Relaxed structures: Li(110) on W2C(101) (ζ-Fe2N structure)

The metal film is strained to fit the substrate, and the learned potential PET-MAD placed it. DFT then relaxed the substrate's upper half and the film's two nearest planes, with the rest of the film rigid.

The strained film alone (40 Li atoms), relaxed in r2SCAN+rVV10:
40
Lattice="0 6.0644 0 -14.0252 0 0 0 0 29.3845" pbc="T T F"
Li -7.296 0.692 16.533
Li -12.927 1.264 16.535
Li -1.799 3.287 16.544
Li -7.317 3.731 16.506
Li -10.112 5.621 16.543
Li -1.802 0.261 16.586
Li -4.577 1.961 16.612
Li -10.097 2.583 16.576
Li -12.93 4.291 16.559
Li -4.556 4.999 16.625
Li -11.268 0.882 18.919
Li -8.427 1.982 18.906
Li -0.071 2.627 18.906
Li -8.423 5.005 18.884
Li -0.042 5.659 18.916
Li -5.645 0.243 18.993
Li -2.85 1.521 18.952
Li -5.675 3.27 18.966
Li -11.281 3.919 18.95
Li -2.87 4.554 18.978
Li -9.761 0.14 21.406
Li -1.346 0.747 21.406
Li -6.956 1.353 21.406
Li -12.566 1.959 21.406
Li -4.151 2.566 21.406
Li -9.761 3.172 21.406
Li -1.346 3.779 21.406
Li -6.956 4.385 21.406
Li -12.566 4.992 21.406
Li -4.151 5.598 21.406
Li -5.554 0.443 23.862
Li -11.164 1.05 23.862
Li -2.749 1.656 23.862
Li -8.359 2.263 23.862
Li -13.969 2.869 23.862
Li -5.554 3.476 23.862
Li -11.164 4.082 23.862
Li -2.749 4.688 23.862
Li -8.359 5.295 23.862
Li -13.969 5.901 23.862

The substrate's slab alone (24 C and 48 W atoms), relaxed in r2SCAN+rVV10:
72
Lattice="0 6.0644 0 -14.0252 0 0 0 0 29.3845" pbc="T T F"
C -11.891 3.778 5.5
C -4.879 3.778 5.5
C -8.389 2.243 5.686
C -1.377 2.243 5.686
W -13.385 2.267 5.741
W -6.372 2.267 5.741
C -8.369 5.298 5.712
C -1.356 5.298 5.712
W -13.352 5.299 5.763
W -6.339 5.299 5.763
W -10.374 2.391 6.168
W -3.362 2.391 6.168
W -10.357 5.159 6.175
W -3.344 5.159 6.175
W -8.21 0.743 7.227
W -1.197 0.743 7.227
W -8.213 3.766 7.194
W -1.201 3.766 7.194
C -10.305 0.749 7.456
C -3.292 0.749 7.456
W -12.389 0.762 7.699
W -5.376 0.762 7.699
W -12.371 3.75 7.8
W -5.358 3.75 7.8
W -10.127 2.262 8.934
W -3.115 2.262 8.934
W -10.125 5.309 8.939
W -3.112 5.309 8.939
C -8.67 3.768 9.223
C -1.658 3.768 9.223
C -12.187 5.33 9.216
C -5.175 5.33 9.216
W -7.198 2.287 9.523
W -0.185 2.287 9.523
W -7.24 5.319 9.477
W -0.227 5.319 9.477
W -11.998 0.725 10.721
W -4.985 0.725 10.721
W -12.057 3.762 10.669
W -5.045 3.762 10.669
C -7.085 0.752 10.94
C -0.072 0.752 10.94
C -10.606 2.277 11.042
C -3.594 2.277 11.042
W -9.167 0.751 11.243
W -2.155 0.751 11.243
W -9.177 3.802 11.261
W -2.165 3.802 11.261
W -14.02 2.272 12.439
W -7.007 2.272 12.439
W -13.95 5.372 12.475
W -6.937 5.372 12.475
C -12.547 3.796 12.693
C -5.534 3.796 12.693
C -9.011 5.338 12.739
C -1.998 5.338 12.739
W -11.081 5.345 12.958
W -4.069 5.345 12.958
W -11.049 2.352 13.104
W -4.036 2.352 13.104
W -8.779 3.611 13.938
W -1.766 3.611 13.938
W -8.951 0.864 14.107
W -1.939 0.864 14.107
W -12.965 0.707 14.482
C -10.934 0.705 14.535
W -5.953 0.707 14.482
C -3.921 0.705 14.535
W -13.195 3.788 14.582
W -6.182 3.788 14.582
C -7.448 2.168 14.834
C -0.436 2.168 14.834

The strained film alone (40 Li atoms), relaxed in r2SCAN+rVV10:
40
Lattice="0 6.0644 0 -14.0252 0 0 0 0 29.3845" pbc="T T F"
Li -1.062 0.484 16.805
Li -6.673 1.091 16.805
Li -12.282 1.697 16.805
Li -3.867 2.304 16.805
Li -9.477 2.91 16.805
Li -1.062 3.516 16.805
Li -6.673 4.123 16.805
Li -12.282 4.729 16.805
Li -3.867 5.336 16.805
Li -9.477 5.942 16.805
Li -5.269 0.18 19.252
Li -10.879 0.787 19.252
Li -2.464 1.393 19.252
Li -8.074 2 19.252
Li -13.684 2.606 19.252
Li -5.269 3.212 19.252
Li -10.879 3.819 19.252
Li -2.464 4.425 19.252
Li -8.074 5.032 19.252
Li -13.684 5.638 19.252
Li -1.061 0.483 21.712
Li -6.671 1.09 21.712
Li -12.281 1.696 21.712
Li -3.866 2.302 21.712
Li -9.476 2.909 21.712
Li -1.061 3.515 21.712
Li -6.671 4.122 21.712
Li -12.281 4.728 21.712
Li -3.866 5.335 21.712
Li -9.476 5.941 21.712
Li -5.269 0.18 24.168
Li -10.879 0.786 24.168
Li -2.464 1.393 24.168
Li -8.074 1.999 24.168
Li -13.684 2.606 24.168
Li -5.269 3.212 24.168
Li -10.879 3.818 24.168
Li -2.464 4.425 24.168
Li -8.074 5.031 24.168
Li -13.684 5.638 24.168
